Relaxed structures from a DFT study of the ligand transfer F* + Si(CH3)4 → CH3* + SiF(CH3)3, which hands CH3 to a top Hf atom (originally bonded to 6 F) on amorphous HfF4

They can include metastable forms and reference structures, such as a clean host or a free molecule. Learned potentials proposed many of the starting structures, and made any amorphous part.

A slab (C4F84H12Hf21Si), relaxed in r2SCAN+rVV10 with the first 41 atoms held:
122
Lattice="11.8 0 0 0 11.8 0 0 0 30" pbc="T T F"
F 5.717 9.584 6
F 1.492 7.548 6.907
F 9.397 2.659 7.144
F 1.214 11.111 7.293
F 5.964 4.958 7.647
F 2.848 3.16 7.697
F 9.274 11.02 7.718
F 5.382 11.571 7.737
F 3.58 6.214 7.822
F 3.494 8.928 7.803
Hf 5.394 9.531 7.841
F 5.854 7.575 8.051
F 11.416 1.073 8.326
F 5.754 2.096 8.572
F 0.294 3.442 8.555
F 7.288 9.639 8.612
F 8.407 6.707 8.658
Hf 2.073 7.484 8.687
Hf 10.201 2.698 8.822
F 10.072 4.825 8.817
F 11.653 7.276 8.796
F 3.118 0.094 8.944
F 1.584 5.478 9.087
Hf 5.205 5.897 9.073
Hf 1.021 11.507 9.11
F 1.482 9.423 9.271
Hf 2.189 3.504 9.42
Hf 8.826 10.73 9.517
Hf 5.036 0.693 9.615
F 9.318 0.978 9.594
F 9.474 8.8 9.646
Hf 9.971 6.732 9.745
F 4.931 10.3 9.732
F 11.016 10.793 9.744
F 8.427 3.249 9.844
F 3.878 7.447 9.807
F 1.375 1.622 9.867
F 7.02 11.754 9.894
F 3.743 4.77 10.005
F 3.712 2.307 10.123
F 6.196 4.356 10.172
F 6.281 6.859 10.519
F 10.863 2.768 10.879
F 1.662 7.309 10.862
F 10.918 5.332 10.995
F 1.729 11.217 11.124
F 6.027 1.934 11.169
F 11.097 7.778 11.229
F 1.285 3.812 11.309
F 8.691 6.667 11.338
F 4.172 0.226 11.483
Hf 7.343 3.41 11.543
F 7.398 8.921 11.514
F 9.027 11.049 11.596
F 8.417 1.661 12.014
F 11.299 0.405 12.125
F 9.155 4.099 12.206
F 6.886 5.193 12.371
Hf 11.323 3.987 12.485
Hf 6.96 7.307 12.479
F 2.308 9.216 12.487
F 4.931 7.096 12.628
Hf 0.805 7.771 12.622
F 11.595 9.581 12.809
Hf 2.906 11.142 12.789
F 0.6 5.714 12.85
F 4.625 10.076 12.929
Hf 9.675 0.487 13.114
F 2.371 1.348 13.052
F 4.161 4.441 13.292
F 10.497 2.389 13.466
F 6.825 2.985 13.512
F 2.516 6.913 13.526
F 10.85 7.377 13.635
F 4.63 1.614 13.739
F 1.091 3.377 13.752
F 8.437 6.979 13.869
F 6.592 8.788 13.89
F 9.503 10.416 14.014
F 6.425 11.566 13.981
F 1.297 11.031 14.089
F 10.413 4.875 14.204
Hf 3.068 2.887 14.33
Hf 4.163 6.24 14.508
F 6.127 6.193 14.5
F 8.345 1.164 14.596
F 0.957 8.519 14.678
F 3.621 11.177 14.743
F 10.943 0.275 14.782
F 4.27 8.351 14.82
Hf 11.417 10.066 14.884
Hf 6.356 1.673 15.04
Hf 5.414 10.067 15.01
F 2.777 4.739 15.178
Hf 9.947 6.548 15.31
F 4.864 3.103 15.495
F 10.182 8.573 15.718
F 2.471 1.936 15.826
F 5.494 0.222 16.129
F 6.875 9.783 16.187
F 11.524 6.226 16.297
F 4.242 6.378 16.397
F 8.589 6.018 16.501
F 7.161 2.417 16.562
H 3.406 9.938 16.628
F 0.216 10.386 16.641
H 4.674 8.701 17.102
C 4.159 9.629 17.357
H 4.836 10.432 17.645
H 1.21 8.252 17.666
H 2.386 6.984 18.032
C 1.898 7.877 18.427
H 1.627 11.133 18.719
Si 3.135 9.181 18.909
H 1.296 7.578 19.289
C 2.299 10.744 19.485
H 3.025 11.524 19.725
H 4.891 7.67 19.783
C 4.348 8.535 20.172
H 5.081 9.295 20.449
H 1.705 10.555 20.383
H 3.834 8.222 21.083

A slab (C4F84H12Hf21Si), relaxed in r2SCAN+rVV10 with the first 41 atoms held:
122
Lattice="11.8 0 0 0 11.8 0 0 0 30" pbc="T T F"
F 5.717 9.584 6
F 1.492 7.548 6.907
F 9.397 2.659 7.144
F 1.214 11.111 7.293
F 5.964 4.958 7.647
F 2.848 3.16 7.697
F 9.274 11.02 7.718
F 5.382 11.571 7.737
F 3.58 6.214 7.822
F 3.494 8.928 7.803
Hf 5.394 9.531 7.841
F 5.854 7.575 8.051
F 11.416 1.073 8.326
F 5.754 2.096 8.572
F 0.294 3.442 8.555
F 7.288 9.639 8.612
F 8.407 6.707 8.658
Hf 2.073 7.484 8.687
Hf 10.201 2.698 8.822
F 10.072 4.825 8.817
F 11.653 7.276 8.796
F 3.118 0.094 8.944
F 1.584 5.478 9.087
Hf 5.205 5.897 9.073
Hf 1.021 11.507 9.11
F 1.482 9.423 9.271
Hf 2.189 3.504 9.42
Hf 8.826 10.73 9.517
Hf 5.036 0.693 9.615
F 9.318 0.978 9.594
F 9.474 8.8 9.646
Hf 9.971 6.732 9.745
F 4.931 10.3 9.732
F 11.016 10.793 9.744
F 8.427 3.249 9.844
F 3.878 7.447 9.807
F 1.375 1.622 9.867
F 7.02 11.754 9.894
F 3.743 4.77 10.005
F 3.712 2.307 10.123
F 6.196 4.356 10.172
F 6.234 6.863 10.56
F 10.862 2.776 10.875
F 1.643 7.315 10.856
F 10.92 5.345 11.004
F 1.73 11.209 11.126
F 6.027 1.938 11.163
F 11.085 7.795 11.207
F 1.282 3.824 11.303
F 8.705 6.657 11.352
F 7.421 8.942 11.41
F 4.161 0.222 11.476
Hf 7.339 3.42 11.556
F 9.024 11.05 11.6
F 8.411 1.668 12.023
F 11.288 0.407 12.113
F 9.15 4.103 12.201
F 6.881 5.203 12.42
Hf 7.03 7.343 12.425
Hf 11.332 3.981 12.488
F 2.285 9.216 12.485
Hf 0.775 7.763 12.622
F 11.565 9.572 12.815
F 4.652 10.048 12.846
Hf 2.904 11.123 12.792
F 0.596 5.714 12.883
F 5.124 7.005 12.947
F 2.343 1.313 13.026
Hf 9.674 0.49 13.118
F 3.976 4.421 13.321
F 2.544 6.938 13.445
F 10.502 2.386 13.457
F 6.768 2.958 13.5
F 10.754 7.346 13.568
F 1.09 3.363 13.746
F 4.597 1.455 13.778
F 6.773 8.852 13.836
F 8.303 6.85 13.941
F 6.564 11.56 13.904
F 9.482 10.431 14.04
F 1.3 11.006 14.095
F 10.411 4.846 14.199
Hf 3.057 2.821 14.333
F 8.383 1.223 14.616
Hf 3.972 6.228 14.735
F 0.901 8.466 14.659
F 10.96 0.273 14.767
F 3.621 10.973 14.767
F 4.4 8.375 14.928
Hf 5.495 10.068 14.872
Hf 11.411 10.061 14.904
Hf 6.369 1.646 15.039
F 5.765 5.746 15.152
F 2.77 4.593 15.341
Hf 9.962 6.52 15.307
F 4.857 3.004 15.471
F 10.148 8.551 15.679
F 2.43 1.831 15.795
F 5.54 0.1 16.047
F 11.581 6.229 16.218
F 3.323 6.744 16.422
F 6.491 9.52 16.371
F 8.666 5.921 16.528
F 7.114 2.34 16.606
F 0.158 10.358 16.666
H 6.357 6.856 17.478
H 4.879 4.149 17.573
H 3.543 4.911 18.44
H 5.047 7.62 18.384
C 5.987 7.073 18.483
H 7.747 4.315 18.575
C 4.503 4.407 18.566
H 6.711 7.735 18.963
H 4.328 3.471 19.102
Si 5.748 5.489 19.453
C 7.375 4.57 19.57
H 7.265 3.639 20.132
H 8.14 5.17 20.069
H 4.169 6.424 21.132
C 5.124 5.894 21.172
H 5.831 6.527 21.713
H 4.974 4.987 21.764

A slab (C4F84H12Hf21Si), relaxed in r2SCAN+rVV10 with the first 41 atoms held:
122
Lattice="11.8 0 0 0 11.8 0 0 0 30" pbc="T T F"
F 5.717 9.584 6
F 1.492 7.548 6.907
F 9.397 2.659 7.144
F 1.214 11.111 7.293
F 5.964 4.958 7.647
F 2.848 3.16 7.697
F 9.274 11.02 7.718
F 5.382 11.571 7.737
F 3.58 6.214 7.822
F 3.494 8.928 7.803
Hf 5.394 9.531 7.841
F 5.854 7.575 8.051
F 11.416 1.073 8.326
F 5.754 2.096 8.572
F 0.294 3.442 8.555
F 7.288 9.639 8.612
F 8.407 6.707 8.658
Hf 2.073 7.484 8.687
Hf 10.201 2.698 8.822
F 10.072 4.825 8.817
F 11.653 7.276 8.796
F 3.118 0.094 8.944
F 1.584 5.478 9.087
Hf 5.205 5.897 9.073
Hf 1.021 11.507 9.11
F 1.482 9.423 9.271
Hf 2.189 3.504 9.42
Hf 8.826 10.73 9.517
Hf 5.036 0.693 9.615
F 9.318 0.978 9.594
F 9.474 8.8 9.646
Hf 9.971 6.732 9.745
F 4.931 10.3 9.732
F 11.016 10.793 9.744
F 8.427 3.249 9.844
F 3.878 7.447 9.807
F 1.375 1.622 9.867
F 7.02 11.754 9.894
F 3.743 4.77 10.005
F 3.712 2.307 10.123
F 6.196 4.356 10.172
F 6.274 6.847 10.537
F 10.863 2.77 10.875
F 1.663 7.323 10.863
F 10.905 5.328 10.998
F 1.722 11.213 11.129
F 6.02 1.927 11.167
F 11.094 7.775 11.23
F 1.288 3.806 11.305
F 8.682 6.659 11.336
F 4.149 0.239 11.473
Hf 7.341 3.401 11.542
F 7.382 8.912 11.555
F 9.019 11.043 11.597
F 8.41 1.653 12.015
F 11.283 0.401 12.11
F 9.147 4.088 12.217
F 6.877 5.174 12.383
Hf 11.332 3.983 12.482
Hf 6.968 7.283 12.502
F 2.313 9.226 12.498
F 4.937 7.162 12.646
Hf 0.805 7.775 12.626
F 0.613 5.71 12.83
F 11.58 9.574 12.817
Hf 2.89 11.155 12.789
F 4.644 10.11 12.873
F 2.376 1.368 13.025
Hf 9.672 0.484 13.117
F 4.178 4.445 13.285
F 10.515 2.381 13.454
F 6.775 2.943 13.5
F 2.512 6.914 13.531
F 10.862 7.347 13.631
F 1.107 3.381 13.746
F 4.606 1.464 13.813
F 8.458 6.952 13.874
F 6.675 8.8 13.961
F 9.494 10.423 14.023
F 6.572 11.517 13.994
F 1.268 11.074 14.051
F 10.437 4.853 14.208
Hf 3.087 2.889 14.314
F 6.136 6.229 14.477
Hf 4.161 6.26 14.525
F 8.378 1.238 14.607
F 0.957 8.534 14.67
F 10.938 0.285 14.78
F 4.222 8.377 14.845
F 3.559 10.986 14.791
Hf 5.402 10.063 14.916
Hf 11.421 10.078 14.904
Hf 6.376 1.637 15.05
F 2.79 4.732 15.168
Hf 9.978 6.524 15.316
F 4.897 3.089 15.446
F 10.194 8.554 15.699
F 2.484 1.944 15.806
F 5.497 0.119 16.072
F 11.555 6.217 16.301
F 4.264 6.35 16.396
F 8.612 5.969 16.484
F 6.084 9.409 16.539
F 7.103 2.331 16.626
H 8.676 10.272 16.616
F 0.259 10.412 16.632
H 9.627 11.615 17.316
C 8.777 10.944 17.473
H 7.875 11.562 17.516
H 10.719 8.361 18.321
H 7.603 7.983 18.421
C 10.602 9.08 19.135
H 11.442 9.774 19.078
Si 8.956 9.971 19.082
C 7.574 8.722 19.225
H 6.593 9.198 19.191
H 10.691 8.522 20.071
H 7.651 8.183 20.174
H 9.671 0.129 20.439
C 8.87 11.189 20.5
H 7.92 11.728 20.5
H 8.962 10.679 21.462

A slab (CF83H3Hf21), relaxed in r2SCAN+rVV10 with the first 41 atoms held:
108
Lattice="11.8 0 0 0 11.8 0 0 0 30" pbc="T T F"
F 5.717 9.584 6
F 1.492 7.548 6.907
F 9.397 2.659 7.144
F 1.214 11.111 7.293
F 5.964 4.958 7.647
F 2.848 3.16 7.697
F 9.274 11.02 7.718
F 5.382 11.571 7.737
F 3.58 6.214 7.822
F 3.494 8.928 7.803
Hf 5.394 9.531 7.841
F 5.854 7.575 8.051
F 11.416 1.073 8.326
F 5.754 2.096 8.572
F 0.294 3.442 8.555
F 7.288 9.639 8.612
F 8.407 6.707 8.658
Hf 2.073 7.484 8.687
Hf 10.201 2.698 8.822
F 10.072 4.825 8.817
F 11.653 7.276 8.796
F 3.118 0.094 8.944
F 1.584 5.478 9.087
Hf 5.205 5.897 9.073
Hf 1.021 11.507 9.11
F 1.482 9.423 9.271
Hf 2.189 3.504 9.42
Hf 8.826 10.73 9.517
Hf 5.036 0.693 9.615
F 9.318 0.978 9.594
F 9.474 8.8 9.646
Hf 9.971 6.732 9.745
F 4.931 10.3 9.732
F 11.016 10.793 9.744
F 8.427 3.249 9.844
F 3.878 7.447 9.807
F 1.375 1.622 9.867
F 7.02 11.754 9.894
F 3.743 4.77 10.005
F 3.712 2.307 10.123
F 6.196 4.356 10.172
F 6.275 6.845 10.535
F 10.861 2.777 10.877
F 1.655 7.318 10.862
F 10.916 5.336 11
F 1.724 11.216 11.13
F 6.023 1.929 11.171
F 11.091 7.793 11.214
F 1.287 3.817 11.307
F 8.684 6.643 11.329
F 4.153 0.237 11.479
Hf 7.344 3.403 11.539
F 7.403 8.903 11.542
F 9.027 11.042 11.6
F 8.415 1.654 12.02
F 11.291 0.413 12.106
F 9.149 4.095 12.217
F 6.868 5.172 12.379
Hf 11.326 3.991 12.488
Hf 6.982 7.279 12.499
F 2.305 9.223 12.495
F 4.943 7.172 12.649
Hf 0.785 7.78 12.621
F 11.596 9.602 12.806
Hf 2.891 11.144 12.79
F 0.597 5.723 12.855
F 4.637 10.087 12.867
F 2.375 1.354 13.045
Hf 9.681 0.484 13.115
F 4.18 4.451 13.284
F 10.507 2.385 13.46
F 6.801 2.957 13.506
F 2.513 6.927 13.52
F 10.821 7.402 13.602
F 1.104 3.379 13.744
F 4.618 1.509 13.797
F 8.456 6.927 13.862
F 6.689 8.806 13.938
F 9.492 10.421 14.04
F 6.546 11.538 13.951
F 1.295 11.048 14.089
F 10.443 4.862 14.216
Hf 3.083 2.898 14.313
F 6.129 6.224 14.471
Hf 4.157 6.269 14.512
F 8.374 1.207 14.616
F 0.946 8.512 14.673
F 10.951 0.277 14.77
F 3.601 11.026 14.783
F 4.24 8.392 14.864
Hf 5.429 10.068 14.9
Hf 11.42 10.062 14.902
Hf 6.374 1.655 15.042
F 2.783 4.745 15.158
Hf 9.991 6.525 15.345
F 4.896 3.103 15.455
F 10.204 8.557 15.725
F 2.493 1.96 15.814
F 5.547 0.123 16.075
H 7.784 5.129 16.307
F 11.495 6.151 16.411
F 4.271 6.35 16.385
F 6.2 9.434 16.496
F 7.129 2.382 16.594
C 8.341 6.007 16.658
F 0.186 10.4 16.654
H 7.604 6.812 16.756
H 8.717 5.768 17.659
